Relaxed structures from a DFT study of these cases:
- N on O's site with added F near the interface of amorphous Al2O3 on amorphous InGaZnO4
- N on O's site near the interface of amorphous Al2O3 on amorphous InGaZnO4

They can include metastable forms and reference structures, such as a clean host or a free molecule. Learned potentials proposed many of the starting structures, and made any amorphous part.

A periodic cell (Al52FGa20In20NO157Zn20, charge -1, net moment 1 μB), relaxed in r2SCAN:
271
Lattice="11 0 0 0 11 0 0 0 25.6374" pbc="T T T"
O 7.569 9.493 0.204
O 0.287 9.931 0.249
Ga 8.278 3.749 0.336
In 2.549 3.949 0.47
O 5.659 7.199 0.628
Zn 6.944 0.272 0.66
Zn 3.573 0.532 0.688
Ga 5.676 5.306 1.022
O 5.864 3.247 1.14
O 8.93 5.348 1.077
In 3.532 7.495 1.098
In 9.402 9.1 1.056
In 10.914 6.152 1.182
O 1.358 7.725 1.155
O 3.826 5.364 1.304
O 3.094 2.224 1.605
O 9.079 2.69 1.645
O 3.327 9.792 1.563
O 0.405 0.99 1.748
Zn 10.985 2.919 1.686
Zn 1.455 9.648 1.888
O 0.907 4.525 2.197
O 5.765 0.337 2.256
O 8.79 10.633 2.419
Ga 5.736 2.144 2.544
O 9.627 7.554 2.538
O 6.357 5.557 2.791
Zn 8.417 5.8 2.957
Ga 10.359 0.31 3.085
O 4.144 7.647 3.11
Ga 2.817 2.053 3.403
O 0.376 9.738 3.54
In 4.242 9.874 3.471
Zn 8.846 2.882 3.572
O 7.12 2.086 3.792
O 0.996 6.72 3.817
O 4.548 2.708 3.868
Zn 4.865 4.696 3.872
O 2.846 0.356 4.021
Ga 1.287 4.864 4.029
Ga 10.687 8.001 4.004
O 6.099 9.262 4.04
In 7.309 10.899 4.039
In 5.956 7.25 4.185
O 1.519 2.977 4.258
O 9.28 4.586 4.28
Zn 2.795 7.163 4.396
O 10.07 1.45 4.493
O 3.144 5.203 4.617
O 7.829 6.893 4.98
Zn 1.621 10.35 5.108
O 2.941 8.938 5.159
O 6.11 4.348 5.35
Ga 5.888 2.447 5.418
O 8.608 10.049 5.463
O 6.032 0.596 5.646
Zn 0.313 2.818 5.767
O 10.508 8.053 5.806
In 8.056 4.967 5.936
O 0.853 4.843 5.979
O 4.993 7.076 6.09
F 7.734 2.579 6.287
In 9.731 0.479 6.419
In 2.868 4.209 6.538
In 8.535 8.197 6.552
O 4.439 2.657 6.723
Zn 0.142 6.452 6.726
O 0.657 10.646 6.722
In 3.752 8.438 7.008
O 1.769 2.492 7.206
O 10.052 2.455 7.203
O 9.221 6.172 7.363
Zn 3.221 1.252 7.524
Zn 5.609 5.941 7.463
O 4.115 10.494 7.529
O 1.681 7.647 7.585
In 6.323 10.834 7.554
O 6.968 8.805 7.806
Ga 0.739 9.251 7.908
N 6.949 4.422 7.969
O 8.42 0.331 8.073
O 4.015 4.944 8.074
Ga 5.233 3.401 8.301
In 8.192 2.48 8.465
O 6.171 1.757 8.575
O 10.059 8.953 8.665
In 0.358 2.887 8.833
Zn 8.464 5.443 9.063
O 4.192 8.318 9.091
O 5.995 6.193 9.434
O 1.872 9.644 9.39
O 3.354 1.07 9.549
Ga 3.864 10.184 9.456
O 9.446 3.769 9.598
Zn 2.226 7.551 9.562
O 10.93 1.048 9.729
In 6.349 8.238 9.741
O 1.843 3.755 9.915
In 9.322 10.809 9.918
O 5.734 10.342 9.963
O 4.811 3.455 10.171
Ga 10.037 7.808 10.181
Zn 1.573 0.307 10.326
O 8.355 7.021 10.268
Ga 4.694 5.29 10.449
O 0.515 6.783 10.366
Zn 6.097 1.306 10.483
O 8.088 1.418 10.575
O 3.217 6.435 10.803
Ga 3.132 2.69 10.875
O 9.801 9.317 11.309
In 1.412 5.161 11.509
In 9.208 2.793 11.657
O 2.165 1.366 11.784
O 3.428 9.411 11.804
Zn 7.536 6.235 11.977
Ga 4.246 7.523 12.011
O 5.92 8.474 12.01
O 10.944 3.74 12.142
O 5.446 5.94 12.1
O 5.248 1.272 12.21
O 3.132 4.058 12.207
Zn 5.121 10.355 12.304
O 8.128 4.474 12.378
O 10.157 1.156 12.855
Ga 0.984 1.314 13.129
Ga 9.83 8.885 13.096
O 8.326 7.708 13.229
Ga 2.328 9.176 13.324
Zn 4.348 4.797 13.437
O 0.6 8.254 13.374
O 3.259 7.417 13.524
Ga 5.957 2.027 13.691
O 0.89 5.505 13.659
O 7.81 2.184 13.843
Ga 6.729 8.434 13.784
Al 0.035 4.005 13.884
O 5.897 3.823 14.04
O 1.508 10.754 13.97
Al 7.777 4.046 14.054
O 6.311 10.204 14.057
O 1.042 2.654 14.356
Al 0.76 6.946 14.577
O 9.512 9.896 14.576
In 9.321 1.025 14.809
O 9.515 3.941 14.825
O 7.473 5.572 15.024
O 3.163 9.273 15.118
O 5.772 7.619 15.232
O 4.147 5.71 15.308
Al 3.679 7.538 15.335
O 5.329 1.439 15.38
O 10.267 7.191 15.493
Al 1.974 10.438 15.7
Al 6.212 10.928 15.666
Al 5.843 5.695 15.824
O 2.011 6.807 15.775
O 3.092 3.424 15.851
Al 8.72 6.444 15.972
Al 9.886 8.921 16.011
Al 1.411 2.555 16.118
Al 2.498 5.08 16.116
O 7.853 0.281 16.239
O 2.244 1.022 16.321
O 10.542 1.899 16.414
Al 4.614 2.759 16.416
O 0.722 4.288 16.404
O 8.26 8.182 16.361
O 0.483 9.646 16.399
Al 9.861 3.598 16.669
O 5.755 4.104 16.776
O 5.573 9.747 16.794
Al 6.571 8.211 16.934
O 8.084 2.808 17.203
O 8.937 5.153 17.186
O 3.988 7.685 17.293
O 6.631 6.39 17.381
Al 7.297 4.326 17.612
O 2.741 10.171 17.694
Al 7.921 1.159 17.774
Al 4.22 9.329 17.841
O 4.306 1.932 17.931
O 2.621 5.24 17.887
O 1.544 2.557 18.115
Al 0.988 9.582 18.119
Al 2.64 1.061 18.163
Al 2.773 6.906 18.35
O 10.286 3.496 18.525
Al 1.14 4.344 18.491
O 6.503 0.543 18.645
O 1.397 7.951 18.586
O 10.209 9.092 18.61
Al 10.901 1.809 18.72
O 6.793 8.516 18.711
O 9.342 0.82 18.764
O 0.104 5.764 18.845
O 0.877 0.207 18.863
Al 7.217 6.79 19.144
Al 9.467 5.044 19.229
O 7.48 4.732 19.327
Al 10.701 7.436 19.292
O 8.947 6.828 19.369
Al 5.13 1.511 19.473
O 4.575 9.351 19.628
Al 9.491 10.31 19.676
Al 6.4 9.975 19.791
O 3.353 0.883 19.895
O 3.477 6.777 19.969
O 1.84 4.287 20.305
O 5.963 6.396 20.343
O 6.003 2.802 20.446
O 0.439 1.914 20.499
O 8.001 10.2 20.526
Al 0.979 0.2 20.752
Al 6.161 4.626 20.768
Al 4.862 7.768 20.764
O 2.067 9.757 20.85
O 5.581 0.353 20.88
O 9.793 4.707 20.957
Al 2.945 5.479 21.028
O 0.124 7.466 21.016
Al 3.763 10.462 20.956
O 10.444 10.38 21.113
Al 1.306 3.048 21.454
O 6.222 8.78 21.461
O 4.377 4.572 21.595
Al 6.607 1.663 21.817
Al 0.081 5.781 21.833
Al 1.674 8.177 21.785
O 3.63 8.293 22.019
Al 7.599 9.628 22.148
O 8.272 2.346 22.249
O 1.859 6.292 22.166
O 7.194 4.867 22.282
Al 8.872 4.205 22.392
O 2.693 2.47 22.473
O 1.016 0.452 22.562
O 0.472 4.006 22.654
O 3.869 10.956 22.756
Al 4.144 3.386 22.892
Al 10.615 10.247 22.899
O 6.984 0.11 23.013
O 9.062 9.088 23.006
O 5.618 2.426 23.107
O 9.79 5.951 23.098
Al 2.479 0.883 23.316
O 0.765 8.853 23.289
O 5.021 6.444 23.555
Al 4.134 7.909 23.647
Al 6.577 5.773 23.684
Al 5.346 10.834 23.738
Al 9.274 7.47 23.772
Al 8.721 1.745 23.875
O 10.006 0.549 24.2
O 9.316 3.554 24.198
O 7.568 7.179 24.188
O 5.347 9.131 24.248
Al 0.092 3.961 24.341
O 4.052 3.5 24.657
O 2.812 8.023 24.774
O 2.159 0.573 24.978
Al 5.709 2.665 24.995
Al 1.036 8.401 25.034
O 6.685 4.616 25.058
O 5.191 0.838 25.197
O 7.511 1.971 25.175
O 0.976 5.183 25.22
O 10.252 7.681 25.239
Al 6.546 8.236 25.203
O 0.582 2.608 25.363
Al 0.456 0.767 25.524

A periodic cell (Al52FGa20In20NO157Zn20, charge +4), relaxed in r2SCAN:
271
Lattice="11 0 0 0 11 0 0 0 25.6374" pbc="T T T"
O 7.507 9.472 0.216
O 0.269 9.895 0.202
Ga 8.292 3.721 0.259
In 2.531 3.873 0.473
Zn 6.932 0.271 0.665
Zn 3.558 0.55 0.701
O 5.645 7.166 0.681
Ga 5.732 5.274 0.986
In 9.371 9.101 0.954
O 5.825 3.236 1.138
O 8.907 5.303 1.093
In 10.885 6.125 1.088
In 3.522 7.46 1.092
O 1.359 7.688 1.163
Zn 10.947 2.867 1.54
O 3.838 5.254 1.469
O 9.05 2.62 1.571
O 0.407 0.958 1.683
O 3.048 2.191 1.738
O 3.279 9.892 1.72
Zn 1.411 9.624 1.799
O 0.786 4.457 2.18
O 5.782 0.391 2.339
O 8.732 10.64 2.363
O 9.599 7.572 2.45
Ga 5.76 2.207 2.582
O 6.312 5.47 2.819
Zn 8.383 5.862 2.898
Ga 10.307 0.311 2.971
O 4.101 7.585 3.105
Zn 4.4 4.787 3.345
Zn 8.85 2.878 3.44
Ga 2.778 2.094 3.529
O 0.33 9.744 3.458
In 4.121 9.828 3.597
O 0.874 6.627 3.829
O 7.132 2.193 3.858
O 4.55 2.824 3.917
Ga 10.634 8.01 3.905
Ga 0.542 4.8 4.013
In 7.224 10.913 3.952
O 9.607 4.53 4.144
In 5.977 7.22 4.088
O 5.989 9.282 4.188
Zn 2.683 6.99 4.273
O 10.142 1.468 4.41
O 1.633 3.199 4.449
O 2.873 0.524 4.533
O 7.926 6.691 4.785
O 3.593 5.383 4.989
Zn 1.417 10.19 5.032
O 2.775 8.819 5.059
O 8.529 10.041 5.34
Ga 5.775 2.512 5.418
O 10.478 8.165 5.71
O 6.247 0.79 5.766
Zn 0.11 2.811 5.754
O 6.454 4.173 5.752
In 8.448 4.803 5.944
O 0.661 4.897 6.031
O 5.392 7.244 6.132
In 9.575 0.531 6.257
In 8.441 8.127 6.308
In 2.624 4.149 6.406
Zn 5.232 5.405 6.54
Zn 2.971 0.934 6.632
O 4.189 2.603 6.737
O 9.328 2.825 6.714
Zn 0.184 6.622 6.697
O 0.579 10.78 6.672
In 3.733 8.245 6.829
O 1.484 2.447 7.178
O 4.094 10.38 7.233
O 9.267 6.251 7.269
O 1.602 7.746 7.546
In 6.353 10.77 7.53
O 7.143 8.836 7.755
Ga 0.713 9.369 7.841
O 3.796 5.288 7.866
O 8.451 0.478 7.991
F 7.303 4.558 8.123
Ga 4.457 2.412 8.593
In 8.091 2.554 8.554
O 6.154 1.73 8.665
O 10.081 9.074 8.666
In 0.355 3.009 8.849
O 4.09 8.241 8.891
Zn 8.879 5.549 9.037
O 3.365 1.026 9.194
Ga 3.832 10.141 9.15
O 1.872 9.736 9.329
In 6.207 8.063 9.406
O 9.541 3.783 9.474
Zn 2.015 7.64 9.534
Ga 4.069 5.393 9.69
O 5.707 10.196 9.701
O 10.9 1.217 9.834
In 9.395 10.794 9.773
O 4.366 3.555 10.041
O 1.703 3.961 10.031
O 8.236 7.102 10.083
Zn 1.65 0.469 10.155
O 0.261 6.765 10.24
Ga 9.919 7.948 10.182
O 8.145 1.311 10.53
O 5.42 6.452 10.487
Zn 6.235 0.922 10.55
O 7.067 4.238 10.618
O 2.895 6.439 10.752
Ga 2.921 3.022 11.151
O 9.734 9.39 11.334
N 7.747 3.994 11.562
In 1.14 5.344 11.62
O 2.211 1.438 11.684
In 9.44 2.333 11.77
Ga 4.261 7.438 11.813
O 3.567 9.312 11.75
Zn 7.509 6.873 11.898
O 5.35 1.104 12.211
O 10.702 3.798 12.295
O 6.007 8.127 12.335
O 2.916 4.256 12.461
O 7.889 4.955 12.462
Zn 5.063 10.214 12.607
O 10.304 0.818 12.921
Ga 1.125 1.193 13.135
Ga 9.925 9.096 13.179
O 8.477 7.849 13.335
Ga 2.446 9.045 13.293
O 3.392 7.298 13.428
O 0.649 8.317 13.384
Ga 6.07 1.961 13.637
O 0.632 5.64 13.635
O 7.943 2.233 13.704
O 5.926 3.793 13.853
Zn 4.064 4.407 13.893
O 1.801 10.717 13.897
Ga 6.853 8.433 14.033
Al 0.052 4.044 14.086
O 6.352 10.208 14.136
Al 7.761 4.069 14.193
O 1.035 2.573 14.278
Al 0.694 7.035 14.641
O 9.578 9.93 14.763
In 9.387 1.016 14.902
O 9.443 3.913 14.882
O 7.471 5.617 15.064
O 3.313 9.218 15.052
O 5.393 1.48 15.336
Al 3.748 7.497 15.3
O 4.189 5.704 15.391
O 5.783 7.614 15.356
O 3.17 3.462 15.7
O 2.053 6.813 15.691
O 10.3 7.245 15.678
Al 2.149 10.415 15.671
Al 6.225 10.958 15.742
Al 5.867 5.769 15.927
O 0.728 4.293 16.038
Al 8.729 6.498 16.041
Al 1.433 2.539 16.052
Al 2.455 5.101 16.113
O 7.856 0.369 16.26
O 2.326 1.044 16.253
O 8.215 8.226 16.345
Al 9.939 8.966 16.259
O 0.645 9.637 16.323
O 10.589 1.924 16.437
Al 4.663 2.771 16.402
Al 9.841 3.606 16.704
O 5.821 4.104 16.726
O 5.602 9.762 16.85
Al 6.58 8.224 17.021
O 8.966 5.176 17.218
O 8.121 2.849 17.254
O 3.998 7.666 17.319
O 6.671 6.38 17.461
O 2.825 10.2 17.625
Al 7.314 4.367 17.661
Al 7.93 1.202 17.819
O 4.34 1.974 17.906
O 2.56 5.226 17.862
Al 4.251 9.304 17.875
O 1.593 2.61 18.017
Al 1.091 9.608 18.038
Al 2.689 1.088 18.119
Al 2.779 6.891 18.367
O 10.186 9.112 18.367
O 10.374 3.525 18.499
O 1.42 7.984 18.576
O 6.514 0.571 18.657
O 9.383 0.823 18.734
Al 10.943 1.802 18.654
Al 1.2 4.318 18.663
O 0.939 0.217 18.788
O 6.815 8.519 18.77
O 0.165 5.764 18.866
Al 9.502 5.072 19.222
Al 7.256 6.799 19.218
O 8.998 6.866 19.345
Al 10.746 7.447 19.251
O 7.515 4.762 19.37
Al 5.146 1.545 19.47
O 4.591 9.358 19.649
Al 9.501 10.285 19.599
Al 6.415 9.996 19.819
O 3.384 0.91 19.854
O 3.491 6.749 19.971
O 1.918 4.246 20.348
O 0.498 1.909 20.429
O 6 2.831 20.45
O 5.984 6.411 20.398
O 8.037 10.208 20.513
Al 1.016 0.189 20.694
Al 6.172 4.638 20.803
Al 4.872 7.782 20.773
O 2.125 9.771 20.832
O 5.597 0.38 20.886
O 9.812 4.716 20.935
Al 3.799 10.509 20.938
O 0.148 7.489 20.98
O 10.505 10.309 21.008
Al 2.975 5.485 21.082
Al 1.327 2.999 21.473
O 6.224 8.816 21.484
O 4.402 4.593 21.665
Al 6.605 1.687 21.814
Al 0.081 5.795 21.809
Al 1.703 8.177 21.756
O 3.627 8.227 22.03
Al 7.624 9.645 22.141
O 8.278 2.347 22.231
O 1.84 6.283 22.171
O 7.219 4.858 22.297
Al 8.899 4.187 22.372
O 1.008 0.458 22.517
O 2.705 2.447 22.503
O 0.455 3.975 22.621
O 3.889 10.936 22.747
Al 10.634 10.218 22.823
Al 4.141 3.378 22.922
O 7.019 0.122 23.035
O 9.089 9.077 22.975
O 5.61 2.41 23.128
O 9.803 5.93 23.087
Al 2.483 0.838 23.297
O 0.799 8.853 23.258
Al 6.595 5.763 23.681
O 5.036 6.442 23.674
Al 9.273 7.453 23.732
Al 4.132 7.9 23.656
Al 5.36 10.821 23.741
Al 8.685 1.68 23.839
O 10.008 0.52 24.164
O 9.331 3.525 24.202
O 7.582 7.167 24.205
Al 0.111 3.933 24.301
O 5.326 9.124 24.269
O 4.051 3.487 24.7
O 2.821 8.021 24.809
O 2.174 0.517 24.967
Al 5.706 2.626 24.997
Al 1.035 8.376 24.988
O 6.7 4.602 25.061
O 5.184 0.81 25.23
O 7.495 1.956 25.16
O 1.012 5.136 25.211
O 10.269 7.647 25.197
Al 6.512 8.197 25.196
O 0.639 2.572 25.305
Al 0.452 0.725 25.443

A periodic cell (Al52FGa20In20NO157Zn20, charge +2), relaxed in r2SCAN:
271
Lattice="11 0 0 0 11 0 0 0 25.6374" pbc="T T T"
O 7.54 9.506 0.192
O 0.301 9.893 0.17
Ga 8.292 3.719 0.265
In 2.52 3.873 0.494
O 5.668 7.175 0.645
Zn 7.058 0.336 0.707
Zn 3.586 0.58 0.714
In 9.4 9.076 0.942
Ga 5.749 5.28 0.966
O 5.884 3.253 1.139
O 8.951 5.276 1.086
In 10.933 6.118 1.138
In 3.548 7.474 1.069
O 1.384 7.701 1.123
O 3.859 5.271 1.41
Zn 10.941 2.848 1.548
O 9.033 2.582 1.569
O 0.429 0.943 1.661
O 3.103 2.198 1.734
O 3.349 9.908 1.714
Zn 1.469 9.631 1.772
O 0.877 4.408 2.127
O 8.793 10.606 2.333
O 6.069 0.566 2.412
O 9.592 7.559 2.442
Ga 5.958 2.373 2.695
O 6.316 5.451 2.79
Zn 8.413 5.807 2.907
Ga 10.371 0.25 2.964
O 4.096 7.577 3.078
Zn 4.348 4.776 3.292
O 0.395 9.7 3.445
Ga 2.911 2.06 3.535
Zn 8.971 2.816 3.462
In 4.114 9.764 3.642
O 0.872 6.595 3.679
Ga 10.648 7.976 3.899
O 7.174 2.721 4.05
O 4.625 2.852 3.971
Ga 0.675 4.758 4.003
In 7.3 10.775 3.958
O 9.743 4.517 4.062
In 5.971 7.134 4.091
O 6.01 9.204 4.14
Zn 2.653 6.993 4.24
O 10.15 1.403 4.389
O 1.667 3.114 4.366
O 2.947 0.475 4.522
O 3.44 5.338 4.846
O 7.931 6.539 4.814
Zn 1.465 10.161 5.046
O 2.792 8.764 5.092
O 8.651 9.915 5.273
Ga 5.913 2.547 5.537
O 6.397 0.775 5.693
Zn 0.339 2.583 5.673
O 10.528 8.058 5.707
In 8.719 4.717 5.904
O 0.752 4.866 6.002
O 5.33 7.046 6.067
In 9.62 0.435 6.261
In 8.481 8.024 6.316
In 2.746 4.187 6.433
O 6.861 3.832 6.639
Zn 3.029 0.908 6.656
O 4.298 2.604 6.728
Zn 0.252 6.553 6.743
O 0.622 10.74 6.679
O 9.678 2.757 6.811
Zn 5.597 5.368 6.915
In 3.745 8.108 6.851
O 1.657 2.419 7.163
O 4.137 10.312 7.221
O 9.336 6.176 7.314
In 6.327 10.719 7.492
O 1.628 7.698 7.583
O 7.123 8.793 7.672
O 8.393 0.47 7.925
O 3.883 5.307 7.912
Ga 0.739 9.326 7.853
In 7.969 2.554 8.34
F 6.756 5.951 8.42
Ga 4.426 2.388 8.607
In 0.208 3.062 8.616
O 6.1 1.665 8.691
O 10.083 9.073 8.665
O 4.108 8.175 8.907
Zn 8.723 5.612 9.068
O 3.351 0.979 9.163
Ga 3.854 10.09 9.156
In 6.244 7.95 9.346
O 1.887 9.726 9.337
O 9.332 3.798 9.378
Zn 2.024 7.643 9.576
O 5.709 10.123 9.723
In 9.345 10.799 9.724
O 10.823 1.301 9.785
Ga 4.109 5.412 9.753
Zn 1.587 0.522 10.036
O 4.279 3.544 10.044
O 1.52 3.921 9.979
O 8.254 7.171 10.188
Ga 9.93 7.988 10.22
O 0.277 6.821 10.284
O 8.112 1.278 10.512
Zn 6.231 0.865 10.557
O 7.013 4.265 10.562
O 5.399 6.468 10.671
O 2.877 6.413 10.776
Ga 2.779 3.025 11.075
O 9.776 9.446 11.35
In 9.532 2.381 11.495
N 7.639 3.963 11.532
O 2.127 1.424 11.638
In 1.097 5.356 11.593
O 3.533 9.298 11.772
Zn 7.403 6.865 11.928
Ga 4.231 7.45 11.861
O 5.331 1.057 12.224
O 10.601 3.89 12.256
O 2.819 4.219 12.433
O 5.962 8.185 12.443
O 7.783 4.919 12.452
Zn 5.119 10.157 12.573
O 10.242 0.946 12.882
Ga 1.068 1.211 13.109
Ga 9.894 9.073 13.167
Ga 2.409 9.069 13.29
O 8.458 7.822 13.36
O 0.626 8.316 13.403
O 3.334 7.297 13.46
Ga 6.001 1.95 13.648
O 0.646 5.625 13.66
O 7.84 2.244 13.807
Zn 3.983 4.409 13.85
O 5.829 3.788 13.866
O 1.731 10.736 13.897
Al 10.982 4.048 14.023
Ga 6.863 8.451 14.092
Al 7.7 4.054 14.175
O 6.371 10.222 14.183
O 0.997 2.61 14.257
Al 0.68 7.03 14.645
O 9.557 9.955 14.729
In 9.321 1.051 14.843
O 9.408 3.961 14.87
O 7.416 5.603 15.064
O 3.259 9.23 15.065
Al 3.705 7.505 15.301
O 5.347 1.472 15.369
O 4.138 5.7 15.385
O 5.741 7.611 15.38
O 3.121 3.46 15.707
O 2.014 6.823 15.734
O 10.271 7.258 15.666
Al 2.092 10.431 15.657
Al 6.217 10.973 15.77
Al 5.815 5.765 15.924
Al 1.382 2.546 16.036
Al 8.704 6.489 15.998
O 0.692 4.295 16.106
Al 2.419 5.101 16.116
Al 9.898 8.984 16.217
O 7.857 0.359 16.283
O 2.277 1.051 16.257
O 8.173 8.225 16.314
O 0.597 9.653 16.33
O 10.548 1.935 16.407
Al 4.623 2.777 16.401
Al 9.829 3.625 16.685
O 5.777 4.11 16.743
O 5.579 9.769 16.867
Al 6.54 8.216 17.021
O 8.097 2.867 17.249
O 8.942 5.194 17.21
O 3.973 7.677 17.325
O 6.637 6.374 17.467
Al 7.288 4.384 17.647
O 2.788 10.212 17.636
Al 7.923 1.221 17.817
O 4.304 1.982 17.915
O 2.553 5.227 17.868
Al 4.216 9.317 17.87
O 1.559 2.604 18.031
Al 1.054 9.615 18.04
Al 2.658 1.094 18.119
Al 2.752 6.897 18.36
O 10.161 9.118 18.389
O 10.343 3.531 18.499
Al 1.173 4.325 18.636
O 1.396 7.992 18.575
O 6.501 0.586 18.652
Al 10.922 1.817 18.672
O 0.905 0.221 18.8
O 9.364 0.847 18.753
O 6.808 8.518 18.765
O 0.142 5.772 18.852
Al 9.483 5.073 19.214
Al 7.239 6.797 19.211
Al 10.722 7.454 19.248
O 7.501 4.761 19.364
O 8.979 6.865 19.357
Al 5.125 1.547 19.468
O 4.58 9.362 19.64
Al 9.495 10.304 19.606
Al 6.404 10 19.806
O 3.358 0.908 19.864
O 3.474 6.758 19.963
O 1.899 4.258 20.333
O 0.485 1.917 20.445
O 5.965 6.407 20.387
O 5.988 2.827 20.45
O 8.025 10.217 20.506
Al 1.015 0.197 20.699
Al 6.162 4.635 20.796
Al 4.864 7.785 20.758
O 2.114 9.77 20.826
O 5.582 0.377 20.875
O 9.811 4.712 20.926
Al 3.792 10.504 20.945
O 0.14 7.489 20.972
O 10.495 10.329 21.018
Al 2.969 5.485 21.068
Al 1.329 3.013 21.469
O 6.225 8.81 21.464
O 4.39 4.584 21.652
Al 1.698 8.178 21.747
Al 6.599 1.68 21.815
Al 0.08 5.795 21.8
O 3.63 8.25 22.015
Al 7.616 9.645 22.134
O 8.273 2.352 22.215
O 1.842 6.293 22.158
O 7.214 4.867 22.281
Al 8.893 4.201 22.365
O 1.024 0.453 22.521
O 2.708 2.458 22.498
O 0.469 3.997 22.617
Al 10.636 10.223 22.828
O 3.899 10.944 22.755
Al 4.145 3.385 22.933
O 7.007 0.123 23.013
O 9.087 9.082 22.965
O 5.609 2.407 23.13
O 9.79 5.938 23.063
O 0.796 8.847 23.244
Al 2.495 0.851 23.299
O 5.034 6.439 23.617
Al 4.151 7.908 23.636
Al 6.599 5.779 23.669
Al 9.28 7.459 23.727
Al 8.716 1.712 23.824
Al 5.37 10.833 23.762
O 10.016 0.527 24.146
O 9.339 3.535 24.177
O 7.583 7.186 24.187
Al 0.116 3.95 24.301
O 5.346 9.126 24.25
O 4.055 3.478 24.709
O 2.839 8.032 24.779
O 2.199 0.543 24.969
Al 5.711 2.617 25.013
O 6.715 4.619 25.036
Al 1.048 8.365 24.974
O 7.517 1.971 25.131
O 1.015 5.158 25.194
O 10.282 7.636 25.185
Al 6.54 8.23 25.196
O 5.218 0.809 25.254
O 0.625 2.575 25.291
Al 0.471 0.725 25.437
